Relaxed structures: AuPd3

Hydrostatic pressure was applied to AuPd3. The atoms and the lattice relaxed at each pressure.

AuPd3 (Cmmm), relaxed in r2SCAN (our DFT code):
{"group": "Cmmm", "cell": {"a": 5.596, "b": 7.96, "c": 2.796}, "sites": [["Au", "2b", 0, 0.5, 0], ["Pd", "2a", 0, 0, 0], ["Pd", "4f", 0.25, 0.25, 0.5]]}

AuPd3 (Cmmm), relaxed in OFR2 (VASP):
{"group": "Cmmm", "cell": {"a": 5.569, "b": 7.87, "c": 2.783}, "sites": [["Au", "2b", 0, 0.5, 0], ["Pd", "2a", 0, 0, 0], ["Pd", "4f", 0.25, 0.25, 0.5]]}

AuPd3 (Cmmm), relaxed in HSE06 (our DFT code):
{"group": "Cmmm", "cell": {"a": 5.551, "b": 8.169, "c": 2.754}, "sites": [["Au", "2b", 0, 0.5, 0], ["Pd", "2a", 0, 0, 0], ["Pd", "4f", 0.25, 0.25, 0.5]]}

AuPd3 (Cmmm), relaxed in optB88-vdW (SIESTA):
{"group": "Cmmm", "cell": {"a": 5.659, "b": 8.035, "c": 2.829}, "sites": [["Au", "2b", 0, 0.5, 0], ["Pd", "2a", 0, 0, 0], ["Pd", "4f", 0.25, 0.25, 0.5]]}

AuPd3 (Cmmm), at 1.5 GPa, relaxed in r2SCAN (our DFT code):
{"group": "Cmmm", "cell": {"a": 5.582, "b": 7.934, "c": 2.789}, "sites": [["Au", "2b", 0, 0.5, 0], ["Pd", "2a", 0, 0, 0], ["Pd", "4f", 0.25, 0.25, 0.5]]}

AuPd3 (Cmmm), at 1.5 GPa, relaxed in PBEsol (our DFT code):
{"group": "Cmmm", "cell": {"a": 5.55, "b": 7.828, "c": 2.769}, "sites": [["Au", "2b", 0, 0.5, 0], ["Pd", "2a", 0, 0, 0], ["Pd", "4f", 0.25, 0.25, 0.5]]}

AuPd3 (Cmmm), at 1.5 GPa, relaxed in OFR2 (VASP):
{"group": "Cmmm", "cell": {"a": 5.555, "b": 7.848, "c": 2.776}, "sites": [["Au", "2b", 0, 0.5, 0], ["Pd", "2a", 0, 0, 0], ["Pd", "4f", 0.25, 0.25, 0.5]]}

AuPd3 (Cmmm), at 1.5 GPa, relaxed in HSE06 (our DFT code):
{"group": "Cmmm", "cell": {"a": 5.535, "b": 8.142, "c": 2.746}, "sites": [["Au", "2b", 0, 0.5, 0], ["Pd", "2a", 0, 0, 0], ["Pd", "4f", 0.25, 0.25, 0.5]]}

AuPd3 (Cmmm), at 1.5 GPa, relaxed in optB88-vdW (SIESTA):
{"group": "Cmmm", "cell": {"a": 5.645, "b": 8.001, "c": 2.821}, "sites": [["Au", "2b", 0, 0.5, 0], ["Pd", "2a", 0, 0, 0], ["Pd", "4f", 0.25, 0.25, 0.5]]}

AuPd3 (Cmmm), at 3 GPa, relaxed in r2SCAN (our DFT code):
{"group": "Cmmm", "cell": {"a": 5.569, "b": 7.908, "c": 2.782}, "sites": [["Au", "2b", 0, 0.5, 0], ["Pd", "2a", 0, 0, 0], ["Pd", "4f", 0.25, 0.25, 0.5]]}

AuPd3 (Cmmm), at 3 GPa, relaxed in PBEsol (our DFT code):
{"group": "Cmmm", "cell": {"a": 5.538, "b": 7.807, "c": 2.763}, "sites": [["Au", "2b", 0, 0.5, 0], ["Pd", "2a", 0, 0, 0], ["Pd", "4f", 0.25, 0.25, 0.5]]}

AuPd3 (Cmmm), at 3 GPa, relaxed in OFR2 (VASP):
{"group": "Cmmm", "cell": {"a": 5.543, "b": 7.826, "c": 2.769}, "sites": [["Au", "2b", 0, 0.5, 0], ["Pd", "2a", 0, 0, 0], ["Pd", "4f", 0.25, 0.25, 0.5]]}

AuPd3 (Cmmm), at 3 GPa, relaxed in HSE06 (our DFT code):
{"group": "Cmmm", "cell": {"a": 5.519, "b": 8.112, "c": 2.741}, "sites": [["Au", "2b", 0, 0.5, 0], ["Pd", "2a", 0, 0, 0], ["Pd", "4f", 0.25, 0.25, 0.5]]}

AuPd3 (Cmmm), at 3 GPa, relaxed in optB88-vdW (SIESTA):
{"group": "Cmmm", "cell": {"a": 5.628, "b": 7.985, "c": 2.81}, "sites": [["Au", "2b", 0, 0.5, 0], ["Pd", "2a", 0, 0, 0], ["Pd", "4f", 0.25, 0.25, 0.5]]}

AuPd3 (Cmmm), at 4.5 GPa, relaxed in r2SCAN (our DFT code):
{"group": "Cmmm", "cell": {"a": 5.556, "b": 7.884, "c": 2.776}, "sites": [["Au", "2b", 0, 0.5, 0], ["Pd", "2a", 0, 0, 0], ["Pd", "4f", 0.25, 0.25, 0.5]]}

AuPd3 (Cmmm), at 4.5 GPa, relaxed in PBEsol (our DFT code):
{"group": "Cmmm", "cell": {"a": 5.525, "b": 7.788, "c": 2.757}, "sites": [["Au", "2b", 0, 0.5, 0], ["Pd", "2a", 0, 0, 0], ["Pd", "4f", 0.25, 0.25, 0.5]]}

AuPd3 (Cmmm), at 4.5 GPa, relaxed in OFR2 (VASP):
{"group": "Cmmm", "cell": {"a": 5.531, "b": 7.806, "c": 2.763}, "sites": [["Au", "2b", 0, 0.5, 0], ["Pd", "2a", 0, 0, 0], ["Pd", "4f", 0.25, 0.25, 0.5]]}

AuPd3 (Cmmm), at 4.5 GPa, relaxed in HSE06 (our DFT code):
{"group": "Cmmm", "cell": {"a": 5.517, "b": 7.932, "c": 2.779}, "sites": [["Au", "2b", 0, 0.5, 0], ["Pd", "2a", 0, 0, 0], ["Pd", "4f", 0.25, 0.25, 0.5]]}

AuPd3 (Cmmm), at 4.5 GPa, relaxed in optB88-vdW (SIESTA):
{"group": "Cmmm", "cell": {"a": 5.612, "b": 7.964, "c": 2.803}, "sites": [["Au", "2b", 0, 0.5, 0], ["Pd", "2a", 0, 0, 0], ["Pd", "4f", 0.25, 0.25, 0.5]]}

AuPd3 (Cmmm), at 6 GPa, relaxed in r2SCAN (our DFT code):
{"group": "Cmmm", "cell": {"a": 5.544, "b": 7.861, "c": 2.769}, "sites": [["Au", "2b", 0, 0.5, 0], ["Pd", "2a", 0, 0, 0], ["Pd", "4f", 0.25, 0.25, 0.5]]}

AuPd3 (Cmmm), at 6 GPa, relaxed in PBEsol (our DFT code):
{"group": "Cmmm", "cell": {"a": 5.514, "b": 7.769, "c": 2.751}, "sites": [["Au", "2b", 0, 0.5, 0], ["Pd", "2a", 0, 0, 0], ["Pd", "4f", 0.25, 0.25, 0.5]]}

AuPd3 (Cmmm), at 6 GPa, relaxed in OFR2 (VASP):
{"group": "Cmmm", "cell": {"a": 5.519, "b": 7.786, "c": 2.756}, "sites": [["Au", "2b", 0, 0.5, 0], ["Pd", "2a", 0, 0, 0], ["Pd", "4f", 0.25, 0.25, 0.5]]}

AuPd3 (Cmmm), at 6 GPa, relaxed in HSE06 (our DFT code) (doubtful: it relaxed to a cell whose proportions differ from the given one's by over 8%):
{"group": "Cmmm", "cell": {"a": 5.645, "b": 7.468, "c": 2.861}, "sites": [["Au", "2b", 0, 0.5, 0], ["Pd", "2a", 0, 0, 0], ["Pd", "4f", 0.25, 0.25, 0.5]]}

AuPd3 (Cmmm), at 6 GPa, relaxed in optB88-vdW (SIESTA):
{"group": "Cmmm", "cell": {"a": 5.597, "b": 7.947, "c": 2.795}, "sites": [["Au", "2b", 0, 0.5, 0], ["Pd", "2a", 0, 0, 0], ["Pd", "4f", 0.25, 0.25, 0.5]]}
